Relaxed structures from a DFT study of interstitial Si in ZrSi2 (Cmcm)

They can include metastable forms and reference structures, such as a clean host or a free molecule. Learned potentials proposed many of the starting structures, and made any amorphous part.

A periodic cell (64 Si and 32 Zr atoms), relaxed in r2SCAN:
96
Lattice="-7.3756 0 7.3328 -7.3756 0 -7.3328 0 -14.8658 -7.3328" pbc="T T T"
Zr -7.376 -13.291 -13.749
Si -9.22 -14.099 -11.916
Si -5.532 -14.099 -11.916
Si -7.376 -11.146 -11.916
Zr -11.063 -13.291 -10.083
Zr -7.376 -13.291 -10.083
Zr -3.688 -13.291 -10.083
Si -9.22 -11.152 -10.083
Si -5.532 -11.152 -10.083
Si -7.376 -8.2 -10.083
Si -12.907 -14.099 -8.249
Si -9.22 -14.099 -8.249
Si -5.532 -14.099 -8.249
Si -1.844 -14.099 -8.249
Si -11.063 -11.146 -8.249
Si -7.376 -11.146 -8.249
Si -3.688 -11.146 -8.249
Zr -9.22 -9.008 -8.249
Zr -5.532 -9.008 -8.249
Si -7.376 -6.666 -8.249
Zr -11.063 -13.291 -6.416
Zr -7.376 -13.291 -6.416
Zr -3.688 -13.291 -6.416
Si -12.907 -11.152 -6.416
Si -9.22 -11.152 -6.416
Si -5.532 -11.152 -6.416
Si -1.844 -11.152 -6.416
Si -11.063 -8.2 -6.416
Si -7.376 -8.2 -6.416
Si -3.688 -8.2 -6.416
Zr -9.22 -5.858 -6.416
Zr -5.532 -5.858 -6.416
Si -7.376 -3.719 -6.416
Si -9.219 -14.099 -4.583
Si -5.532 -14.099 -4.583
Si -11.063 -11.146 -4.583
Si -7.376 -11.146 -4.583
Si -3.688 -11.146 -4.583
Zr -12.907 -9.008 -4.583
Zr -9.22 -9.008 -4.583
Zr -5.532 -9.008 -4.583
Zr -1.844 -9.008 -4.583
Si -11.063 -6.666 -4.583
Si -7.376 -6.666 -4.583
Si -3.688 -6.666 -4.583
Si -9.219 -3.714 -4.583
Si -5.532 -3.714 -4.583
Zr -7.376 -1.575 -4.583
Zr -7.376 -13.291 -2.75
Si -9.22 -11.152 -2.75
Si -5.532 -11.152 -2.75
Si -11.063 -8.2 -2.75
Si -7.376 -8.2 -2.75
Si -3.688 -8.2 -2.75
Zr -12.907 -5.858 -2.75
Zr -9.22 -5.858 -2.75
Zr -5.532 -5.858 -2.75
Zr -1.844 -5.858 -2.75
Si -11.063 -3.719 -2.75
Si -7.376 -3.719 -2.75
Si -3.688 -3.719 -2.75
Si -9.22 -0.767 -2.75
Si -5.532 -0.767 -2.75
Si -7.376 -11.146 -0.917
Zr -9.219 -9.008 -0.917
Zr -5.532 -9.008 -0.917
Si -11.063 -6.666 -0.917
Si -7.376 -6.666 -0.917
Si -3.688 -6.666 -0.917
Si -12.907 -3.714 -0.917
Si -9.219 -3.714 -0.917
Si -5.532 -3.714 -0.917
Si -1.844 -3.714 -0.917
Zr -11.063 -1.575 -0.917
Zr -7.376 -1.575 -0.917
Zr -3.688 -1.575 -0.917
Si -7.376 -8.2 0.917
Zr -9.219 -5.858 0.917
Zr -5.532 -5.858 0.917
Si -11.063 -3.719 0.917
Si -7.376 -3.719 0.917
Si -3.688 -3.719 0.917
Si -12.907 -0.767 0.917
Si -9.22 -0.767 0.917
Si -5.532 -0.767 0.917
Si -1.844 -0.767 0.917
Si -7.376 -6.666 2.75
Si -9.219 -3.714 2.75
Si -5.532 -3.714 2.75
Zr -11.063 -1.575 2.75
Zr -7.376 -1.575 2.75
Zr -3.688 -1.575 2.75
Si -7.376 -3.719 4.583
Si -9.22 -0.767 4.583
Si -5.532 -0.767 4.583
Zr -7.376 -1.575 6.416

A periodic cell (65 Si and 32 Zr atoms), relaxed in r2SCAN:
97
Lattice="-7.3756 0 7.3328 -7.3756 0 -7.3328 0 -14.8658 -7.3328" pbc="T T T"
Zr -7.375 -13.293 -13.749
Si -9.207 -14.108 -11.916
Si -5.543 -14.108 -11.916
Si -7.375 -11.148 -11.916
Zr -11.058 -13.294 -10.084
Zr -7.375 -13.293 -10.083
Zr -3.692 -13.294 -10.084
Si -9.219 -11.156 -10.087
Si -5.531 -11.156 -10.087
Si -7.375 -8.219 -10.088
Si -9.222 -14.083 -8.253
Si -5.528 -14.083 -8.253
Si -7.375 -11.15 -8.251
Zr -9.23 -9.017 -8.261
Zr -5.519 -9.017 -8.261
Si -12.904 -14.083 -8.245
Si -1.846 -14.083 -8.245
Si -11.062 -11.158 -8.249
Si -3.687 -11.158 -8.249
Si -7.375 -6.692 -8.247
Si -7.375 -3.656 -6.698
Si -7.375 -8.309 -6.46
Zr -11.068 -13.294 -6.415
Zr -7.375 -13.29 -6.422
Zr -3.682 -13.294 -6.415
Si -12.906 -11.155 -6.412
Si -9.222 -11.162 -6.423
Si -5.527 -11.162 -6.423
Si -1.843 -11.155 -6.412
Si -11.057 -8.195 -6.418
Si -3.692 -8.195 -6.418
Zr -9.203 -5.848 -6.402
Zr -5.547 -5.849 -6.402
Si -9.216 -14.076 -4.583
Si -5.533 -14.076 -4.583
Si -11.073 -11.156 -4.583
Si -7.375 -11.163 -4.583
Si -3.676 -11.156 -4.583
Zr -12.905 -9.01 -4.583
Zr -9.226 -9.034 -4.583
Zr -5.523 -9.034 -4.583
Zr -1.844 -9.01 -4.583
Si -7.375 -6.928 -4.583
Si -11.069 -6.673 -4.583
Si -3.68 -6.673 -4.583
Si -7.375 -4.592 -4.583
Si -9.518 -3.671 -4.583
Si -5.232 -3.671 -4.583
Zr -7.375 -1.688 -4.583
Zr -9.203 -5.849 -2.764
Zr -5.547 -5.848 -2.764
Si -9.211 -0.767 -2.752
Si -5.539 -0.767 -2.752
Zr -7.375 -13.289 -2.744
Si -9.222 -11.162 -2.744
Si -5.527 -11.162 -2.744
Si -7.375 -8.309 -2.706
Si -11.057 -8.195 -2.748
Si -3.692 -8.195 -2.748
Zr -12.914 -5.864 -2.747
Zr -1.836 -5.864 -2.747
Si -11.095 -3.716 -2.728
Si -3.655 -3.716 -2.728
Si -7.375 -3.656 -2.468
Si -7.375 -11.15 -0.915
Zr -9.23 -9.017 -0.906
Zr -5.519 -9.017 -0.906
Si -11.062 -6.66 -0.917
Si -7.375 -6.692 -0.919
Si -3.687 -6.659 -0.917
Si -12.885 -3.714 -0.94
Si -9.24 -3.714 -0.893
Si -5.509 -3.714 -0.893
Si -1.864 -3.714 -0.94
Zr -11.063 -1.572 -0.917
Zr -3.687 -1.572 -0.917
Zr -7.375 -1.535 -0.885
Si -7.375 -8.219 0.922
Zr -9.211 -5.864 0.914
Zr -5.538 -5.864 0.914
Si -11.03 -3.716 0.895
Si -7.375 -3.715 0.933
Si -3.719 -3.716 0.895
Si -12.915 -0.767 0.919
Si -1.835 -0.767 0.919
Si -9.221 -0.743 0.918
Si -5.529 -0.743 0.918
Si -7.375 -6.677 2.75
Si -9.193 -3.712 2.75
Si -5.557 -3.712 2.75
Zr -7.375 -1.557 2.75
Zr -11.035 -1.537 2.75
Zr -3.715 -1.537 2.75
Si -7.375 -3.715 4.566
Si -9.221 -0.743 4.581
Si -5.529 -0.743 4.581
Zr -7.375 -1.535 6.385
